Relaxed structures from a DFT study of an adatom of N on free-standing monolayer 2H-MoSe2

They can include metastable forms and reference structures, such as a clean host or a free molecule. Learned potentials proposed many of the starting structures, and made any amorphous part.

A slab (Mo36NSe72, charge +1), relaxed in rev-vdW-DF2:
109
Lattice="19.8217 0 0 -9.9108 17.1661 0 0 0 19" pbc="T T F"
Se -0.004 1.905 7.638
Se 3.321 1.918 7.569
Se 6.624 1.913 7.566
Se 9.928 1.914 7.581
Se 13.235 1.911 7.619
Se -1.659 4.741 7.635
Se 14.874 4.749 7.632
Se 1.65 4.774 7.585
Se 4.968 4.78 7.566
Se 8.277 4.779 7.575
Se 11.577 4.772 7.601
Se -3.312 7.615 7.615
Se -0.011 7.621 7.594
Se 3.304 7.634 7.574
Se 6.621 7.641 7.581
Se 9.921 7.64 7.601
Se 13.214 7.629 7.617
Se -4.972 10.49 7.615
Se -1.665 10.483 7.595
Se 1.647 10.488 7.584
Se 4.96 10.494 7.59
Se 8.272 10.507 7.62
Se 11.55 10.507 7.632
Se -3.316 13.346 7.594
Se -0.005 13.348 7.583
Se -6.634 13.358 7.634
Se 3.306 13.353 7.6
Se -8.263 16.21 7.637
Se -4.951 16.207 7.584
Se -1.647 16.21 7.573
Se 1.657 16.215 7.59
Se 16.53 1.868 7.681
Se 6.623 13.367 7.654
Se 9.883 13.382 7.682
Se 4.976 16.218 7.653
Se 8.29 16.23 7.753
Mo 6.62 0.008 9.245
Mo 4.975 2.872 9.24
Mo 8.269 2.868 9.245
Mo 3.317 5.729 9.245
Mo 6.618 5.727 9.245
Mo 3.332 0.025 9.26
Mo 9.908 0.002 9.252
Mo 13.192 0.001 9.288
Mo 14.87 2.848 9.32
Mo 18.172 2.846 9.335
Mo 1.688 2.872 9.261
Mo 11.565 2.864 9.274
Mo 0.004 5.72 9.275
Mo 9.916 5.725 9.265
Mo 13.215 5.719 9.29
Mo 16.517 5.716 9.301
Mo -1.655 8.579 9.274
Mo 1.651 8.579 9.255
Mo 4.956 8.579 9.253
Mo 8.263 8.584 9.274
Mo 11.56 8.586 9.29
Mo 14.864 8.582 9.289
Mo -3.308 11.444 9.274
Mo -0.006 11.441 9.258
Mo 3.297 11.436 9.263
Mo 6.598 11.425 9.289
Mo 13.208 11.446 9.301
Mo 9.902 11.454 9.32
Mo -4.955 14.309 9.275
Mo -1.656 14.307 9.255
Mo 1.642 14.303 9.263
Mo 4.937 14.295 9.302
Mo 11.551 14.314 9.335
Mo 0.082 0.047 9.375
Mo 8.207 14.325 9.379
Mo 6.598 17.111 9.378
Se 3.349 1.933 10.934
Se 6.622 1.917 10.916
Se 9.902 1.908 10.929
Se 1.68 4.784 10.93
Se 4.971 4.776 10.916
Se 8.259 4.768 10.926
Se 0.007 7.632 10.941
Se 3.307 7.626 10.925
Se 6.603 7.621 10.93
Se -1.65 10.491 10.941
Se 1.642 10.482 10.931
Se 4.931 10.462 10.942
Se -0.012 13.348 10.931
Se 3.266 13.33 10.95
Se -3.297 13.356 10.941
Se -4.927 16.229 10.93
Se -1.653 16.217 10.925
Se 1.615 16.205 10.942
Se 13.189 1.909 10.969
Se 16.519 1.899 11.011
Se 0.067 2.004 11.005
Se -1.64 4.785 10.974
Se 11.553 4.768 10.951
Se 14.861 4.772 10.976
Se -3.3 7.635 10.961
Se 9.906 7.622 10.951
Se 13.213 7.628 10.962
Se -4.949 10.491 10.961
Se 8.248 10.468 10.97
Se 11.563 10.484 10.977
Se 6.529 13.268 10.996
Se -6.587 13.353 10.974
Se 9.905 13.357 11.011
Se -8.141 16.222 11.005
Se 4.844 16.186 10.996
N 9.316 16.821 11.323
Se 7.777 15.936 11.434

A slab (Mo36NSe72, net moment 1 μB), relaxed in rev-vdW-DF2:
109
Lattice="19.8217 0 0 -9.9108 17.1661 0 0 0 19" pbc="T T F"
Se 3.309 1.911 7.599
Se 6.622 1.911 7.577
Se 9.93 1.913 7.59
Se 13.241 1.912 7.637
Se 1.647 4.78 7.6
Se 4.966 4.779 7.577
Se 8.278 4.779 7.585
Se 11.581 4.774 7.613
Se 14.88 4.752 7.65
Se -3.31 7.615 7.631
Se -0.013 7.621 7.608
Se 3.302 7.637 7.583
Se 6.622 7.643 7.59
Se 9.925 7.643 7.613
Se 13.218 7.631 7.632
Se -4.971 10.492 7.631
Se -1.666 10.482 7.608
Se 1.643 10.488 7.592
Se 4.956 10.494 7.598
Se 8.276 10.512 7.637
Se 11.555 10.51 7.65
Se -3.318 13.344 7.608
Se -0.006 13.345 7.592
Se 3.307 13.353 7.617
Se -4.947 16.202 7.6
Se -1.646 16.207 7.582
Se 1.655 16.211 7.597
Se -0.002 1.894 7.693
Se 16.535 1.867 7.712
Se -1.658 4.734 7.664
Se -6.64 13.363 7.664
Se 6.612 13.362 7.666
Se 9.884 13.386 7.712
Se -8.271 16.217 7.692
Se 4.966 16.211 7.665
Se 8.295 16.233 7.881
Mo 3.356 0.01 9.29
Mo 6.625 0.004 9.255
Mo 9.907 0.001 9.259
Mo 1.687 2.901 9.29
Mo 4.977 2.874 9.251
Mo 8.27 2.867 9.252
Mo 11.565 2.864 9.283
Mo 14.872 2.858 9.34
Mo -3.303 5.722 9.321
Mo 0.007 5.728 9.295
Mo 3.316 5.735 9.256
Mo 6.617 5.729 9.253
Mo 9.918 5.726 9.275
Mo 13.218 5.722 9.304
Mo -4.954 8.584 9.304
Mo -1.654 8.581 9.288
Mo 1.649 8.582 9.265
Mo 4.954 8.579 9.26
Mo 8.263 8.583 9.284
Mo 11.564 8.587 9.304
Mo -6.607 11.444 9.321
Mo -3.306 11.443 9.288
Mo -0.006 11.44 9.269
Mo 3.291 11.432 9.272
Mo 6.588 11.42 9.298
Mo 9.911 11.45 9.341
Mo -4.946 14.308 9.295
Mo -1.654 14.303 9.265
Mo 1.635 14.3 9.272
Mo 4.93 14.29 9.325
Mo 3.273 17.161 9.298
Mo -1.643 2.855 9.377
Mo -8.259 14.315 9.377
Mo 8.198 14.253 9.422
Mo 6.531 17.14 9.421
Mo 0.114 0.065 9.468
Se 3.355 1.937 10.947
Se 6.624 1.917 10.924
Se 9.901 1.907 10.936
Se 4.972 4.778 10.924
Se 8.259 4.768 10.931
Se 3.307 7.631 10.934
Se 6.602 7.622 10.936
Se 1.64 10.482 10.942
Se -0.013 13.346 10.942
Se -1.649 16.215 10.933
Se 13.186 1.907 10.978
Se 16.509 1.915 11.049
Se 0.088 2.033 11.038
Se -1.638 4.801 11.001
Se 1.687 4.806 10.955
Se 11.553 4.768 10.96
Se 14.86 4.779 10.995
Se -3.298 7.64 10.978
Se 0.009 7.641 10.956
Se 9.906 7.621 10.96
Se 13.215 7.63 10.975
Se -4.943 10.49 10.978
Se -1.648 10.493 10.955
Se 4.926 10.458 10.951
Se 8.245 10.466 10.979
Se 11.568 10.48 10.995
Se 6.514 13.246 11.026
Se -6.572 13.347 11.001
Se 3.257 13.324 10.961
Se 9.914 13.34 11.049
Se -3.289 13.354 10.956
Se -8.105 16.225 11.037
Se -4.904 16.224 10.955
Se 1.609 16.203 10.951
Se 4.818 16.184 11.026
Se 7.761 15.926 11.388
N 9.306 16.815 11.423

A slab (Mo36NSe72, charge -1), relaxed in rev-vdW-DF2:
109
Lattice="19.8217 0 0 -9.9108 17.1661 0 0 0 19" pbc="T T F"
Se 0 1.907 7.02
Se 3.325 1.895 6.988
Se 6.613 1.902 7.018
Se 9.911 1.903 7.025
Se 13.209 1.902 7.018
Se 16.497 1.896 6.987
Se -1.652 4.793 6.987
Se 1.652 4.792 6.987
Se 4.951 4.766 7.016
Se 8.259 4.766 7.02
Se 11.563 4.766 7.02
Se 14.87 4.766 7.016
Se -3.302 7.637 7.017
Se 0 7.635 7.02
Se 3.302 7.637 7.017
Se 6.605 7.63 7.02
Se 9.911 7.629 7.021
Se 13.217 7.63 7.02
Se -4.952 10.492 7.024
Se -1.651 10.494 7.025
Se 1.65 10.494 7.024
Se 4.952 10.492 7.023
Se 8.257 10.492 7.019
Se 11.565 10.492 7.02
Se -6.6 13.349 7.018
Se 6.6 13.349 7.017
Se -3.3 13.351 7.025
Se 0 13.352 7.028
Se 3.299 13.351 7.024
Se 9.911 13.356 7.015
Se -8.238 16.2 6.988
Se -4.951 16.21 7.021
Se -1.65 16.209 7.025
Se 1.649 16.209 7.025
Se 4.95 16.21 7.02
Se 8.238 16.2 6.987
Mo 1.69 2.883 8.645
Mo 18.132 2.883 8.645
Mo 9.91 17.122 8.645
Mo 3.299 0.003 8.68
Mo 6.611 -0.002 8.694
Mo 13.211 -0.002 8.693
Mo 16.522 0.002 8.679
Mo 4.954 2.85 8.682
Mo 8.258 2.859 8.694
Mo 11.563 2.859 8.694
Mo 14.868 2.85 8.681
Mo -3.294 5.726 8.681
Mo 0 5.717 8.679
Mo 3.293 5.726 8.681
Mo 6.605 5.721 8.688
Mo 9.911 5.72 8.692
Mo 13.216 5.721 8.689
Mo -4.953 8.583 8.693
Mo -1.652 8.587 8.693
Mo 1.652 8.587 8.693
Mo 4.953 8.584 8.692
Mo 8.258 8.584 8.691
Mo 11.564 8.584 8.692
Mo -6.606 11.446 8.693
Mo -3.301 11.446 8.698
Mo 0 11.445 8.699
Mo 3.301 11.446 8.697
Mo 6.606 11.446 8.692
Mo 9.911 11.446 8.688
Mo -8.251 14.312 8.681
Mo -4.952 14.303 8.694
Mo -1.651 14.305 8.7
Mo 1.651 14.305 8.699
Mo 4.952 14.303 8.693
Mo 8.251 14.312 8.68
Mo 0 17.163 8.699
Se 0 1.907 10.338
Se 3.288 1.913 10.355
Se 6.6 1.907 10.364
Se 9.911 1.908 10.367
Se 13.221 1.907 10.363
Se 16.534 1.912 10.354
Se -1.649 4.752 10.354
Se 1.648 4.752 10.354
Se 4.945 4.763 10.352
Se 8.255 4.768 10.363
Se 11.566 4.768 10.363
Se 14.876 4.763 10.352
Se -3.3 7.624 10.363
Se 0 7.618 10.358
Se 3.3 7.624 10.363
Se 6.605 7.627 10.362
Se 9.911 7.63 10.362
Se 13.217 7.627 10.363
Se -4.956 10.49 10.366
Se -1.651 10.488 10.371
Se 1.651 10.489 10.37
Se 4.956 10.49 10.365
Se 8.26 10.494 10.362
Se 11.561 10.494 10.362
Se -6.611 13.357 10.363
Se -3.305 13.353 10.371
Se 0 13.351 10.372
Se 3.305 13.353 10.37
Se 6.61 13.357 10.362
Se 9.911 13.363 10.351
Se -8.272 16.223 10.354
Se -4.965 16.218 10.359
Se -1.654 16.213 10.372
Se 1.654 16.213 10.371
Se 4.965 16.218 10.358
Se 8.271 16.223 10.354
N -0.001 1.908 12.013
